Relaxed structures from a DFT study of these cases:
- HfCl4 adsorbed on a full inhibitor layer of acetylacetone (enol) (bound by Hacac → C5H7O2* + ½ H2; 3.3 per nm²) on bare Mo(110)
- HfCl4 adsorbed on a full inhibitor layer of acetylacetone (enol) (bound by Hacac → C5H7O2* + ½ H2; 3.3 per nm²), less one molecule per cell, on bare Mo(110)
- the reaction HfCl4 → HfCl3* + Cl* at a full inhibitor layer of acetylacetone (enol) (bound by Hacac → C5H7O2* + ½ H2; 3.3 per nm²), less one molecule per cell, on bare Mo(110)

They can include metastable forms and reference structures, such as a clean host or a free molecule. Learned potentials proposed many of the starting structures, and made any amorphous part.

A slab (C20Cl4H28HfMo88O8), relaxed in r2SCAN+rVV10 with the first 44 atoms held:
149
Lattice="12.9631 0 0 -6.1003 11.8623 0 0 0 25" pbc="T T F"
Mo 6.482 0 6
Mo 9.15 0.539 6
Mo 11.819 1.078 6
Mo 1.525 1.618 6
Mo 4.194 2.157 6
Mo 6.863 2.696 6
Mo 9.532 3.235 6
Mo -0.762 3.774 6
Mo 1.906 4.314 6
Mo 4.575 4.853 6
Mo 7.244 5.392 6
Mo -3.05 5.931 6
Mo -0.381 6.47 6
Mo 2.288 7.01 6
Mo 4.957 7.549 6
Mo 7.625 8.088 6
Mo -2.669 8.627 6
Mo 0 9.166 6
Mo 2.669 9.706 6
Mo 5.338 10.245 6
Mo -4.957 10.784 6
Mo -2.288 11.323 6
Mo 0 0 8.223
Mo 2.669 0.539 8.223
Mo 5.338 1.078 8.223
Mo 8.007 1.618 8.223
Mo 10.676 2.157 8.223
Mo 0.381 2.696 8.223
Mo 3.05 3.235 8.223
Mo 5.719 3.774 8.223
Mo 8.388 4.314 8.223
Mo -1.906 4.853 8.223
Mo 0.763 5.392 8.223
Mo 3.431 5.931 8.223
Mo 6.1 6.47 8.223
Mo 8.769 7.01 8.223
Mo -1.525 7.549 8.223
Mo 1.144 8.088 8.223
Mo 3.813 8.627 8.223
Mo 6.482 9.166 8.223
Mo -3.813 9.706 8.223
Mo -1.144 10.245 8.223
Mo 1.525 10.784 8.223
Mo 4.194 11.323 8.223
Mo 9.148 0.509 10.435
Mo 11.816 1.067 10.434
Mo 6.86 2.665 10.415
Mo 1.896 4.342 10.404
Mo 7.632 8.07 10.398
Mo -2.689 8.633 10.389
Mo 0.006 9.187 10.435
Mo -2.287 11.322 10.436
Mo 1.546 1.607 10.467
Mo 4.213 2.155 10.5
Mo 9.516 3.265 10.452
Mo -0.743 3.776 10.46
Mo 4.58 4.857 10.512
Mo 7.253 5.388 10.462
Mo -3.04 5.931 10.459
Mo -0.378 6.466 10.458
Mo 2.274 7.008 10.47
Mo 4.966 7.546 10.469
Mo 2.691 9.704 10.503
Mo 5.352 10.252 10.457
Mo -4.962 10.799 10.503
Mo 0.404 11.852 10.477
Mo -1.535 7.687 12.511
Mo -0.011 0.062 12.638
Mo 5.253 1.1 12.614
Mo 10.71 2.127 12.555
Mo 0.398 2.808 12.597
Mo 2.886 3.267 12.649
Mo 8.343 4.288 12.59
Mo 1.172 8.098 12.627
Mo 3.717 8.613 12.611
Mo 6.513 9.071 12.637
Mo -3.798 9.726 12.584
Mo -1.143 10.254 12.606
Mo 2.584 0.577 12.725
Mo 8.072 1.622 12.668
Mo 5.873 3.734 12.738
Mo 0.742 5.491 12.72
Mo 3.463 5.896 12.683
Mo 6.151 6.549 12.665
Mo 8.816 6.952 12.676
Mo 1.472 10.799 12.73
Mo 4.183 11.326 12.686
Mo -1.738 4.89 12.768
O 9.573 5.402 14.048
O -1.314 3.15 14.136
O 5.797 10.793 14.071
O 8.771 0.11 14.167
O 5.138 2.401 14.267
O 4.904 6.368 14.258
O 1.398 0.173 14.375
O 0.617 6.786 14.449
C 3.787 4.324 14.481
C 5.149 4.984 14.526
C 9.401 2.391 14.604
C 3.843 2.858 14.614
C -0.678 6.054 14.63
C -1.77 7.068 14.609
C 7.833 9.646 14.586
C -4.181 10.762 14.617
C 10.832 2.116 14.669
C -3.181 6.661 14.694
C 6.385 9.68 14.683
C 8.414 1.333 14.772
Cl -0.03 10.403 14.839
H 9.049 3.351 14.992
H 8.212 8.783 15.115
H 3.062 4.788 15.157
H -1.583 7.929 15.255
H -0.479 1.069 15.546
H 4.653 8.749 15.529
H -2.357 11.337 15.644
H 0.252 4.431 15.742
H 6.949 5.076 15.735
Hf 1.487 8.344 15.706
H 6.587 0.801 15.805
C 11.451 1.336 15.776
C 5.895 4.818 15.833
C 5.663 9.039 15.811
C -3.224 10.696 15.78
H 3.217 1.211 15.867
C 3.28 2.29 15.883
C -0.535 5.18 15.86
H 7.984 6.749 15.912
H -2.844 9.681 15.898
H 10.883 0.423 15.964
C 7.519 1.332 15.963
H 2.272 2.679 16.039
H -1.473 4.655 16.043
C 9.069 6.766 16.015
H 6.188 8.132 16.106
H 7.289 2.369 16.205
H 5.832 3.785 16.166
H -3.606 7.686 16.524
H 5.436 5.459 16.595
Cl 2.723 10.133 16.638
H 11.441 1.938 16.694
H 3.902 2.594 16.734
H -0.314 5.798 16.733
H 9.367 5.937 16.67
Cl 2.847 6.734 16.749
H 5.593 9.708 16.676
H -3.738 10.982 16.706
H 8.036 0.886 16.819
Cl -0.223 8.324 17.356

A slab (C20Cl4H28HfMo88O8), relaxed in r2SCAN+rVV10 with the first 44 atoms held:
149
Lattice="12.9631 0 0 -6.1003 11.8623 0 0 0 25" pbc="T T F"
Mo 6.482 0 6
Mo 9.15 0.539 6
Mo 11.819 1.078 6
Mo 1.525 1.618 6
Mo 4.194 2.157 6
Mo 6.863 2.696 6
Mo 9.532 3.235 6
Mo -0.762 3.774 6
Mo 1.906 4.314 6
Mo 4.575 4.853 6
Mo 7.244 5.392 6
Mo -3.05 5.931 6
Mo -0.381 6.47 6
Mo 2.288 7.01 6
Mo 4.957 7.549 6
Mo 7.625 8.088 6
Mo -2.669 8.627 6
Mo 0 9.166 6
Mo 2.669 9.706 6
Mo 5.338 10.245 6
Mo -4.957 10.784 6
Mo -2.288 11.323 6
Mo 0 0 8.223
Mo 2.669 0.539 8.223
Mo 5.338 1.078 8.223
Mo 8.007 1.618 8.223
Mo 10.676 2.157 8.223
Mo 0.381 2.696 8.223
Mo 3.05 3.235 8.223
Mo 5.719 3.774 8.223
Mo 8.388 4.314 8.223
Mo -1.906 4.853 8.223
Mo 0.763 5.392 8.223
Mo 3.431 5.931 8.223
Mo 6.1 6.47 8.223
Mo 8.769 7.01 8.223
Mo -1.525 7.549 8.223
Mo 1.144 8.088 8.223
Mo 3.813 8.627 8.223
Mo 6.482 9.166 8.223
Mo -3.813 9.706 8.223
Mo -1.144 10.245 8.223
Mo 1.525 10.784 8.223
Mo 4.194 11.323 8.223
Mo 9.164 0.518 10.419
Mo 11.822 1.065 10.431
Mo 6.872 2.671 10.419
Mo 9.524 3.274 10.446
Mo -0.748 3.769 10.442
Mo 1.904 4.338 10.391
Mo 7.615 8.065 10.438
Mo -2.689 8.627 10.375
Mo -2.285 11.329 10.415
Mo 1.555 1.609 10.452
Mo 4.218 2.158 10.493
Mo 4.6 4.853 10.492
Mo 7.245 5.391 10.464
Mo -3.043 5.946 10.492
Mo -0.381 6.473 10.497
Mo 2.281 7.004 10.461
Mo 4.973 7.549 10.491
Mo -0.02 9.16 10.473
Mo 2.667 9.697 10.499
Mo 5.351 10.244 10.479
Mo -4.97 10.8 10.493
Mo 0.397 11.858 10.462
Mo -3.775 9.737 12.513
Mo 0.039 0.062 12.628
Mo 5.27 1.114 12.613
Mo 8.073 1.63 12.646
Mo 10.702 2.104 12.559
Mo 0.408 2.768 12.571
Mo 2.907 3.248 12.64
Mo 8.355 4.31 12.598
Mo 3.478 5.865 12.636
Mo 8.798 6.932 12.639
Mo -1.622 7.626 12.649
Mo 3.682 8.615 12.629
Mo -1.154 10.264 12.581
Mo 1.525 10.833 12.594
Mo 2.626 0.578 12.722
Mo 5.875 3.784 12.718
Mo 0.749 5.448 12.665
Mo 6.085 6.515 12.744
Mo 1.083 8.102 12.722
Mo 6.517 9.063 12.741
Mo 4.231 11.344 12.679
Mo -1.673 4.801 12.789
O 8.786 0.047 14.126
O 9.66 5.391 14.077
O 5.919 10.802 14.092
O -1.356 3.091 14.17
O 5.239 2.415 14.256
O 1.497 0.21 14.403
O 4.674 6.393 14.443
C 3.768 4.242 14.504
O 0.809 6.43 14.483
C -4.953 9.668 14.454
Cl 0.349 9.831 14.534
C -4.02 10.819 14.538
C 9.34 2.33 14.63
C 3.915 2.776 14.596
C 5.073 5.002 14.558
C -2.954 6.662 14.632
C 8.379 1.242 14.745
C 10.778 2.063 14.681
C -0.531 5.828 14.698
C -1.513 6.941 14.717
C 6.576 9.762 14.785
H 8.98 3.274 15.048
H 8.404 8.828 15.005
Cl 3.585 9.144 15.11
H 3.033 4.541 15.265
H 7.015 4.505 15.44
Hf 2.609 6.983 15.4
H -1.287 7.726 15.448
H -2.106 11.287 15.459
H 6.578 0.477 15.626
H 12.425 1.018 15.575
C -2.997 10.686 15.643
H 8.103 6.903 15.66
H -2.66 9.652 15.701
C 11.389 1.281 15.794
H 0.271 4.161 15.841
C 6.01 4.797 15.753
H 3.64 1.119 15.942
C 7.437 1.093 15.89
C 3.419 2.176 15.882
C -0.449 4.976 15.945
C 9.176 6.908 15.87
H 10.821 0.368 15.97
H 2.338 2.298 15.969
H 7.074 2.074 16.195
H -1.424 4.534 16.154
C 6.258 9.552 16.246
H 6.081 5.73 16.315
H 5.627 4.032 16.43
H -3.516 7.838 16.367
H 6.075 8.499 16.472
H 9.383 6.092 16.575
H 5.381 10.112 16.555
H -3.428 10.972 16.61
H 7.951 0.626 16.74
H 11.365 1.878 16.715
H 3.892 2.679 16.733
H -0.166 5.609 16.793
H 7.103 9.892 16.852
Cl 1.153 8.031 17.014
Cl 3.461 5.834 17.322

A slab (C20Cl4H28HfMo88O8), relaxed in r2SCAN+rVV10 with the first 44 atoms held:
149
Lattice="12.9631 0 0 -6.1003 11.8623 0 0 0 25" pbc="T T F"
Mo 6.482 0 6
Mo 9.15 0.539 6
Mo 11.819 1.078 6
Mo 1.525 1.618 6
Mo 4.194 2.157 6
Mo 6.863 2.696 6
Mo 9.532 3.235 6
Mo -0.762 3.774 6
Mo 1.906 4.314 6
Mo 4.575 4.853 6
Mo 7.244 5.392 6
Mo -3.05 5.931 6
Mo -0.381 6.47 6
Mo 2.288 7.01 6
Mo 4.957 7.549 6
Mo 7.625 8.088 6
Mo -2.669 8.627 6
Mo 0 9.166 6
Mo 2.669 9.706 6
Mo 5.338 10.245 6
Mo -4.957 10.784 6
Mo -2.288 11.323 6
Mo 0 0 8.223
Mo 2.669 0.539 8.223
Mo 5.338 1.078 8.223
Mo 8.007 1.618 8.223
Mo 10.676 2.157 8.223
Mo 0.381 2.696 8.223
Mo 3.05 3.235 8.223
Mo 5.719 3.774 8.223
Mo 8.388 4.314 8.223
Mo -1.906 4.853 8.223
Mo 0.763 5.392 8.223
Mo 3.431 5.931 8.223
Mo 6.1 6.47 8.223
Mo 8.769 7.01 8.223
Mo -1.525 7.549 8.223
Mo 1.144 8.088 8.223
Mo 3.813 8.627 8.223
Mo 6.482 9.166 8.223
Mo -3.813 9.706 8.223
Mo -1.144 10.245 8.223
Mo 1.525 10.784 8.223
Mo 4.194 11.323 8.223
Mo 9.147 0.532 10.449
Mo 11.819 1.059 10.432
Mo 1.545 1.616 10.436
Mo 6.856 2.674 10.422
Mo 1.92 4.316 10.428
Mo 4.577 4.868 10.426
Mo 2.265 7.028 10.438
Mo 7.626 8.079 10.415
Mo -2.676 8.628 10.382
Mo -2.281 11.333 10.415
Mo 4.217 2.155 10.487
Mo 9.515 3.268 10.452
Mo -0.75 3.763 10.458
Mo 7.238 5.385 10.477
Mo 9.909 5.932 10.477
Mo -0.384 6.454 10.485
Mo 4.972 7.555 10.461
Mo -0.006 9.185 10.494
Mo 2.673 9.706 10.519
Mo 5.351 10.234 10.47
Mo -4.96 10.795 10.491
Mo 0.409 11.855 10.461
Mo -3.765 9.749 12.536
Mo 0.042 0.058 12.598
Mo 10.664 2.075 12.576
Mo 0.374 2.778 12.569
Mo 2.95 3.221 12.568
Mo 8.42 4.327 12.571
Mo 3.471 5.967 12.578
Mo 6.156 6.491 12.634
Mo 8.796 6.952 12.643
Mo -1.61 7.624 12.615
Mo -1.132 10.275 12.626
Mo 2.631 0.572 12.709
Mo 5.258 1.071 12.653
Mo 8.039 1.631 12.705
Mo 5.655 3.923 12.676
Mo 0.77 5.463 12.659
Mo 1.059 8.096 12.695
Mo 3.764 8.544 12.656
Mo 1.641 10.819 12.707
Mo 4.219 11.333 12.677
Mo -1.729 4.833 12.816
Mo 6.539 9.034 12.755
O 5.912 10.801 14.044
O 6.227 2.287 14.068
O -1.334 3.073 14.14
O 9.581 5.409 14.102
O 1.471 0.267 14.375
C 4.295 3.492 14.385
O 3.011 11.521 14.379
O 0.606 6.338 14.548
C -4.957 9.714 14.47
C -4.043 10.882 14.543
C 9.443 2.096 14.644
O 4.107 5.831 14.625
C -3.095 6.709 14.645
Cl 0.381 9.748 14.586
C 10.899 1.986 14.679
C 4.929 2.179 14.651
H 3.214 3.542 14.675
C 5.004 4.75 14.709
C -0.765 5.816 14.713
C -1.658 6.999 14.713
C 8.628 0.895 14.789
C 6.57 9.799 14.784
H -4.549 8.9 15.049
H 8.99 2.986 15.095
Cl 3.626 8.71 15.141
H -0.323 1.079 15.546
Hf 2.376 6.612 15.469
H -1.404 7.767 15.453
H -2.201 11.467 15.465
H 7.973 7.01 15.674
C -3.042 10.814 15.663
C 11.592 1.267 15.781
H -2.652 9.8 15.759
H 6.712 4.133 15.861
C 5.917 4.878 15.896
H 6.378 5.866 15.895
C 9.041 6.945 15.887
H 7.058 0.011 15.965
H 11.093 0.321 15.983
C 7.831 0.769 16.049
H -0.125 4.148 15.959
C -0.813 4.991 15.98
C 4.801 1.689 16.064
H -1.824 4.606 16.117
H 5.221 0.705 16.243
C 6.233 9.698 16.246
H 3.737 1.668 16.307
H 7.393 1.72 16.337
H -3.603 7.845 16.41
H 5.211 9.991 16.458
H 9.203 6.1 16.567
H 6.374 8.677 16.603
H -3.504 11.109 16.614
H 11.543 1.883 16.688
H 8.516 0.452 16.846
H 5.272 2.397 16.754
H 5.355 4.763 16.831
H -0.564 5.629 16.836
H 6.905 10.353 16.813
Cl 2.487 4.666 16.863
Cl 1.406 7.797 17.316

A slab (C20H28Mo88O8), relaxed in r2SCAN+rVV10 with the first 44 atoms held:
144
Lattice="12.9631 0 0 -6.1003 11.8623 0 0 0 25" pbc="T T F"
Mo 6.482 0 6
Mo 9.15 0.539 6
Mo 11.819 1.078 6
Mo 1.525 1.618 6
Mo 4.194 2.157 6
Mo 6.863 2.696 6
Mo 9.532 3.235 6
Mo -0.762 3.774 6
Mo 1.906 4.314 6
Mo 4.575 4.853 6
Mo 7.244 5.392 6
Mo -3.05 5.931 6
Mo -0.381 6.47 6
Mo 2.288 7.01 6
Mo 4.957 7.549 6
Mo 7.625 8.088 6
Mo -2.669 8.627 6
Mo 0 9.166 6
Mo 2.669 9.706 6
Mo 5.338 10.245 6
Mo -4.957 10.784 6
Mo -2.288 11.323 6
Mo 0 0 8.223
Mo 2.669 0.539 8.223
Mo 5.338 1.078 8.223
Mo 8.007 1.618 8.223
Mo 10.676 2.157 8.223
Mo 0.381 2.696 8.223
Mo 3.05 3.235 8.223
Mo 5.719 3.774 8.223
Mo 8.388 4.314 8.223
Mo -1.906 4.853 8.223
Mo 0.763 5.392 8.223
Mo 3.431 5.931 8.223
Mo 6.1 6.47 8.223
Mo 8.769 7.01 8.223
Mo -1.525 7.549 8.223
Mo 1.144 8.088 8.223
Mo 3.813 8.627 8.223
Mo 6.482 9.166 8.223
Mo -3.813 9.706 8.223
Mo -1.144 10.245 8.223
Mo 1.525 10.784 8.223
Mo 4.194 11.323 8.223
Mo 9.143 0.517 10.434
Mo 11.813 1.065 10.434
Mo 6.857 2.68 10.406
Mo 9.532 3.274 10.433
Mo -0.754 3.765 10.442
Mo 1.89 4.335 10.386
Mo 7.635 8.072 10.415
Mo -2.687 8.636 10.39
Mo 1.547 1.605 10.454
Mo 4.217 2.161 10.496
Mo 4.578 4.857 10.511
Mo 7.253 5.387 10.458
Mo -3.038 5.941 10.49
Mo -0.391 6.48 10.501
Mo 2.27 7.006 10.464
Mo 4.966 7.543 10.463
Mo 0.001 9.173 10.487
Mo 2.674 9.708 10.496
Mo 5.361 10.251 10.451
Mo -4.959 10.801 10.501
Mo -2.273 11.322 10.456
Mo 0.393 11.851 10.453
Mo 3.747 8.576 12.54
Mo 0.047 0.048 12.626
Mo 5.27 1.083 12.65
Mo 8.028 1.641 12.566
Mo 10.665 2.077 12.571
Mo 0.382 2.775 12.579
Mo 2.89 3.247 12.639
Mo 8.354 4.29 12.604
Mo -3.791 9.73 12.6
Mo -1.116 10.327 12.605
Mo 2.627 0.595 12.708
Mo 5.879 3.765 12.744
Mo 0.746 5.444 12.668
Mo 3.468 5.877 12.654
Mo 6.131 6.53 12.676
Mo 8.816 6.954 12.65
Mo -1.599 7.706 12.651
Mo 1.149 8.122 12.694
Mo 6.527 9.057 12.655
Mo 1.555 10.756 12.688
Mo 4.201 11.336 12.675
Mo -1.702 4.81 12.768
O 5.81 10.81 14.03
O 9.671 5.412 14.063
O -1.449 3.07 14.209
O 5.174 2.43 14.271
O 4.83 6.398 14.269
O 0.823 6.616 14.317
O 2.78 11.548 14.314
O 1.458 0.115 14.363
C 3.758 4.318 14.484
C 5.107 5.016 14.528
C 9.28 2.114 14.612
C 3.861 2.847 14.604
C -0.428 5.958 14.612
C -2.935 6.664 14.649
C -4.174 10.68 14.62
C 8.378 0.958 14.667
C 10.737 1.975 14.686
C -1.503 6.984 14.702
C 7.774 9.634 14.704
C 6.336 9.711 14.706
H 8.838 3.023 15.035
H 3.025 4.761 15.172
H 8.111 8.765 15.246
H -1.286 7.769 15.434
H 4.427 9.076 15.426
H -2.228 11.202 15.402
H 6.607 0.136 15.557
H 12.44 0.998 15.554
H 0.508 4.318 15.692
H 8.148 6.859 15.723
C -3.101 10.607 15.682
C 7.387 0.866 15.791
C 11.394 1.213 15.785
C 5.845 4.878 15.842
C -0.237 5.102 15.849
H 6.801 5.399 15.807
C 5.464 9.146 15.776
H -2.756 9.579 15.785
H 3.434 1.154 15.86
C 3.332 2.233 15.868
C 9.223 6.873 15.909
H 10.866 0.276 15.963
H 6.909 1.828 15.966
H 2.274 2.468 15.991
H 5.791 8.143 16.047
H 6.038 3.831 16.069
H -1.175 4.622 16.129
H -3.473 7.8 16.412
H 9.456 6.048 16.595
H 7.898 0.549 16.709
H 11.355 1.808 16.706
H 3.885 2.628 16.73
H 5.238 5.308 16.651
H 0.092 5.747 16.673
H 5.478 9.782 16.671
H -3.476 10.951 16.655
